Relaxed structures: TaTi2O6

In TaTi2O6, every Ta atom was replaced by Nb or Ru. Each began in the structure of TaTi2O6, and the atoms and the lattice relaxed within its symmetry.

NbTi2O6 (P312), relaxed in PBEsol (VASP):
{"group": "P312", "cell": {"a": 5.011, "c": 4.386}, "sites": [["Nb", "1a", 0, 0, 0], ["O", "6l", 0.0031, 0.3389, 0.2433], ["Ti", "1d", "1/3", "2/3", 0.5], ["Ti", "1e", "2/3", "1/3", 0]]}

RuTi2O6 (P312), spin-polarized, relaxed in PBEsol (VASP):
{"group": "P312", "cell": {"a": 4.889, "c": 4.435}, "sites": [["O", "6l", 0.0036, 0.3382, 0.2452], ["Ru", "1a", 0, 0, 0], ["Ti", "1d", "1/3", "2/3", 0.5], ["Ti", "1e", "2/3", "1/3", 0]]}

RuTi2O6 (P312), held on the lattice of TaTi2O6, spin-polarized, relaxed in r2SCAN (VASP):
{"group": "P312", "cell": {"a": 5.056, "c": 4.394}, "sites": [["O", "6l", 0.0024, 0.339, 0.242], ["Ru", "1a", 0, 0, 0], ["Ti", "1d", "1/3", "2/3", 0.5], ["Ti", "1e", "2/3", "1/3", 0]]}

RuTi2O6 (P312), held on the lattice of TaTi2O6, spin-polarized, relaxed in PBEsol (VASP):
{"group": "P312", "cell": {"a": 5.026, "c": 4.383}, "sites": [["O", "6l", 0.0036, 0.3385, 0.2423], ["Ru", "1a", 0, 0, 0], ["Ti", "1d", "1/3", "2/3", 0.5], ["Ti", "1e", "2/3", "1/3", 0]]}
